Relaxed crystal structures

Na3In(PO4)2 (C2/m), relaxed in r2SCAN:
{"group": "C2/m", "cell": {"a": 8.636, "b": 5.465, "c": 7.022, "beta": 90.14}, "sites": [["Na", "2a", 0, 0, 0], ["Na", "4i", 0.3104, 0, 0.7853], ["In", "2c", 0, 0, 0.5], ["P", "4i", 0.3468, 0, 0.2775], ["O", "4i", 0.2454, 0, 0.4571], ["O", "4i", 0.2493, 0, 0.099], ["O", "8j", 0.0452, 0.2701, 0.7213]]}

Na3PO4 (I-42d), relaxed in r2SCAN:
{"group": "I-42d", "cell": {"a": 7.932, "c": 5.965}, "sites": [["P", "4a", 0, 0, 0], ["Na", "4b", 0, 0, 0.5], ["Na", "8d", 0.244, 0.25, 0.125], ["O", "16e", 0.1565, -0.0307, 0.1507]]}

Na3PO4 (P-421c), relaxed in r2SCAN:
{"group": "P-42_1c", "cell": {"a": 5.606, "c": 6.096}, "sites": [["P", "2a", 0, 0, 0], ["Na", "2b", 0, 0, 0.5], ["Na", "4d", 0, 0.5, 0.1478], ["O", "8e", 0.1874, 0.1293, 0.1443]]}

Na8O(PO4)2 (R-3), relaxed in r2SCAN:
{"group": "R-3", "cell": {"a": 6.101, "c": 24.867}, "sites": [["Na", "6c", 0, 0, 0.1462], ["Na", "18f", 0.003, 0.4477, 0.2856], ["P", "6c", 0, 0, 0.2555], ["O", "3a", 0, 0, 0], ["O", "6c", 0, 0, 0.3181], ["O", "18f", 0.0465, 0.2586, 0.7658]]}
